Relaxed structures from a DFT study of the etch step (*Si)2(*SiCl)SiCl → the surface without it + SiCl2(g) (SiCl2 leaving, with its neighbour's Cl; once the site has reacted with 1 Cl2) on bare Si(100), with buckled dimers (p(2×2))

They can include metastable forms and reference structures, such as a clean host or a free molecule. Learned potentials proposed many of the starting structures, and made any amorphous part.

A slab (Cl2H16Si56), relaxed in r2SCAN+rVV10 with the first 32 atoms held:
74
Lattice="10.8715 0 0 0 10.8715 0 0 0 22.5" pbc="T T F"
H 0.814 0.797 6.007
H 6.227 0.815 6
H 1.92 1.904 6.007
H 7.338 1.927 6
H 3.515 3.532 6.007
H 8.969 3.509 6
H 4.622 4.638 6.007
H 10.08 4.62 6
H 6.25 6.233 6.007
H 0.791 6.251 6
H 7.356 7.339 6.007
H 1.903 7.362 6
H 3.533 8.945 6
H 8.951 8.968 6.007
H 4.644 10.056 6
H 10.057 10.074 6.007
Si 0 0 6.928
Si 5.436 0 6.928
Si 2.718 2.718 6.928
Si 8.154 2.718 6.928
Si 0 5.436 6.928
Si 5.436 5.436 6.928
Si 2.718 8.154 6.928
Si 8.154 8.154 6.928
Si 4.077 1.359 8.287
Si 9.513 1.359 8.287
Si 1.359 4.077 8.287
Si 6.795 4.077 8.287
Si 4.077 6.795 8.287
Si 9.513 6.795 8.287
Si 1.359 9.513 8.287
Si 6.795 9.513 8.287
Si 8.144 0.01 9.646
Si 5.477 2.682 9.645
Si 10.827 2.763 9.642
Si 2.708 5.446 9.646
Si 8.173 5.416 9.64
Si 0.036 8.113 9.645
Si 5.392 8.198 9.638
Si 2.725 10.865 9.647
Si 1.334 1.384 10.908
Si 4.099 4.064 10.918
Si 6.78 6.81 10.881
Si 9.525 9.491 10.918
Si 6.819 1.348 11.091
Si 9.498 4.091 11.106
Si 1.369 6.77 11.091
Si 4.058 9.532 11.093
Si 0.001 0 12.241
Si 2.718 2.717 12.241
Si 5.475 5.426 12.22
Si 8.164 8.114 12.22
Si 5.43 0.016 12.487
Si 8.155 2.713 12.515
Si 0.005 5.435 12.515
Si 2.701 8.16 12.487
Si 4.168 6.744 13.707
Si 6.846 9.421 13.707
Si 9.67 1.366 13.779
Si 4.08 1.505 13.77
Si 1.352 3.92 13.779
Si 6.675 4.11 13.752
Si 9.48 6.915 13.752
Si 1.213 9.509 13.77
Si 2.024 0.694 14.506
Si 3.432 4.675 14.497
Si 8.915 10.158 14.497
Si 7.697 5.892 14.908
Si 5.99 7.6 14.932
Si 0.451 2.266 15.233
Si 5.034 3.151 15.197
Si 10.439 8.556 15.197
Cl 8.188 5.402 16.86
Cl 5.456 8.133 16.861

A slab (Cl2H16Si56), relaxed in r2SCAN+rVV10 with the first 32 atoms held:
74
Lattice="10.8715 0 0 0 10.8715 0 0 0 22.5" pbc="T T F"
H 0.814 0.797 6.007
H 6.227 0.815 6
H 1.92 1.904 6.007
H 7.338 1.927 6
H 3.515 3.532 6.007
H 8.969 3.509 6
H 4.622 4.638 6.007
H 10.08 4.62 6
H 6.25 6.233 6.007
H 0.791 6.251 6
H 7.356 7.339 6.007
H 1.903 7.362 6
H 3.533 8.945 6
H 8.951 8.968 6.007
H 4.644 10.056 6
H 10.057 10.074 6.007
Si 0 0 6.928
Si 5.436 0 6.928
Si 2.718 2.718 6.928
Si 8.154 2.718 6.928
Si 0 5.436 6.928
Si 5.436 5.436 6.928
Si 2.718 8.154 6.928
Si 8.154 8.154 6.928
Si 4.077 1.359 8.287
Si 9.513 1.359 8.287
Si 1.359 4.077 8.287
Si 6.795 4.077 8.287
Si 4.077 6.795 8.287
Si 9.513 6.795 8.287
Si 1.359 9.513 8.287
Si 6.795 9.513 8.287
Si 8.133 0.004 9.648
Si 5.453 2.702 9.643
Si 10.854 2.743 9.645
Si 8.181 5.415 9.643
Si 2.695 5.468 9.638
Si 0.025 8.12 9.645
Si 5.399 8.192 9.642
Si 2.739 10.848 9.648
Si 1.365 1.365 10.924
Si 4.06 4.08 10.917
Si 6.769 6.786 10.894
Si 9.507 9.48 10.936
Si 6.791 1.351 11.063
Si 9.534 4.092 11.088
Si 1.376 6.808 11.088
Si 4.067 9.514 11.107
Si 5.399 5.474 12.227
Si 0.031 10.832 12.233
Si 2.718 2.719 12.268
Si 8.114 8.106 12.265
Si 8.157 2.712 12.437
Si 5.409 0.051 12.486
Si 0.054 5.423 12.497
Si 2.712 8.156 12.525
Si 9.592 1.323 13.719
Si 6.685 4.09 13.665
Si 6.811 9.471 13.729
Si 3.983 1.454 13.769
Si 1.575 4.137 13.804
Si 4.071 6.647 13.764
Si 9.591 6.921 13.775
Si 1.297 9.613 13.773
Si 0.802 2.054 14.478
Si 7.598 6.038 14.485
Si 8.911 10.119 14.493
Si 5.884 7.656 14.882
Si 4.853 3.316 14.957
Si 2.307 0.434 15.088
Si 10.511 8.6 15.159
Si 3.182 5.049 15.291
Cl 5.627 2.669 16.787
Cl 5.598 8.001 16.899

A slab (Cl2H16Si56), relaxed in r2SCAN+rVV10 with the first 32 atoms held:
74
Lattice="10.8715 0 0 0 10.8715 0 0 0 22.5" pbc="T T F"
H 0.814 0.797 6.007
H 6.227 0.815 6
H 1.92 1.904 6.007
H 7.338 1.927 6
H 3.515 3.532 6.007
H 8.969 3.509 6
H 4.622 4.638 6.007
H 10.08 4.62 6
H 6.25 6.233 6.007
H 0.791 6.251 6
H 7.356 7.339 6.007
H 1.903 7.362 6
H 3.533 8.945 6
H 8.951 8.968 6.007
H 4.644 10.056 6
H 10.057 10.074 6.007
Si 0 0 6.928
Si 5.436 0 6.928
Si 2.718 2.718 6.928
Si 8.154 2.718 6.928
Si 0 5.436 6.928
Si 5.436 5.436 6.928
Si 2.718 8.154 6.928
Si 8.154 8.154 6.928
Si 4.077 1.359 8.287
Si 9.513 1.359 8.287
Si 1.359 4.077 8.287
Si 6.795 4.077 8.287
Si 4.077 6.795 8.287
Si 9.513 6.795 8.287
Si 1.359 9.513 8.287
Si 6.795 9.513 8.287
Si 8.146 0.005 9.648
Si 5.474 2.68 9.642
Si 10.849 2.755 9.643
Si 8.165 5.419 9.642
Si 2.692 5.463 9.642
Si 0.038 8.117 9.647
Si 5.396 8.18 9.642
Si 2.731 10.862 9.645
Si 1.348 1.367 10.929
Si 4.073 4.06 10.889
Si 6.777 6.796 10.92
Si 9.536 9.499 10.925
Si 6.812 1.343 11.087
Si 9.512 4.1 11.075
Si 1.37 6.793 11.109
Si 4.055 9.515 11.077
Si 2.696 2.773 12.248
Si 5.364 5.454 12.235
Si 8.143 8.155 12.246
Si 10.869 0 12.261
Si 8.211 2.685 12.464
Si 10.866 5.431 12.502
Si 2.699 8.192 12.514
Si 5.446 10.844 12.468
Si 3.953 1.337 13.7
Si 6.793 4.13 13.695
Si 9.709 1.401 13.794
Si 1.335 3.937 13.773
Si 4.18 6.811 13.756
Si 9.525 6.944 13.767
Si 6.794 9.374 13.763
Si 1.245 9.601 13.771
Si 4.77 3.351 14.448
Si 7.427 6.236 14.487
Si 8.85 10.225 14.476
Si 3.115 5.028 14.862
Si 2.092 0.596 14.967
Si 10.419 8.649 15.131
Si 5.823 7.749 15.208
Si 0.426 2.34 15.299
Cl 2.85 10.833 16.806
Cl 2.838 5.332 16.889

A slab (Cl2H16Si56), relaxed in r2SCAN+rVV10 with the first 32 atoms held:
74
Lattice="10.8715 0 0 0 10.8715 0 0 0 25" pbc="T T F"
H 0.814 0.797 6.007
H 6.227 0.815 6
H 1.92 1.904 6.007
H 7.338 1.927 6
H 3.515 3.532 6.007
H 8.969 3.509 6
H 4.622 4.638 6.007
H 10.08 4.62 6
H 6.25 6.233 6.007
H 0.791 6.251 6
H 7.356 7.339 6.007
H 1.903 7.362 6
H 3.533 8.945 6
H 8.951 8.968 6.007
H 4.644 10.056 6
H 10.057 10.074 6.007
Si 0 0 6.928
Si 5.436 0 6.928
Si 2.718 2.718 6.928
Si 8.154 2.718 6.928
Si 0 5.436 6.928
Si 5.436 5.436 6.928
Si 2.718 8.154 6.928
Si 8.154 8.154 6.928
Si 4.077 1.359 8.287
Si 9.513 1.359 8.287
Si 1.359 4.077 8.287
Si 6.795 4.077 8.287
Si 4.077 6.795 8.287
Si 9.513 6.795 8.287
Si 1.359 9.513 8.287
Si 6.795 9.513 8.287
Si 8.145 0.009 9.646
Si 5.477 2.682 9.644
Si 10.827 2.764 9.643
Si 2.709 5.445 9.646
Si 8.172 5.417 9.639
Si 0.036 8.111 9.644
Si 5.392 8.197 9.637
Si 2.725 10.864 9.646
Si 1.334 1.382 10.906
Si 4.1 4.065 10.92
Si 6.781 6.81 10.88
Si 9.523 9.489 10.917
Si 6.818 1.348 11.091
Si 9.497 4.09 11.105
Si 1.37 6.771 11.091
Si 4.059 9.532 11.092
Si -0.001 0 12.237
Si 2.715 2.72 12.238
Si 5.478 5.427 12.221
Si 8.162 8.114 12.222
Si 5.429 0.015 12.487
Si 8.153 2.712 12.515
Si 0.004 5.434 12.512
Si 2.703 8.159 12.487
Si 4.17 6.744 13.708
Si 6.845 9.422 13.71
Si 9.672 1.366 13.776
Si 4.079 1.506 13.765
Si 1.351 3.92 13.779
Si 6.674 4.109 13.752
Si 9.481 6.914 13.751
Si 1.21 9.509 13.765
Si 2.021 0.695 14.5
Si 3.428 4.678 14.499
Si 8.913 10.16 14.495
Si 7.699 5.89 14.908
Si 5.991 7.598 14.935
Si 0.452 2.266 15.232
Si 5.028 3.152 15.196
Si 10.437 8.559 15.195
Cl 8.193 5.409 16.861
Cl 5.471 8.127 16.869
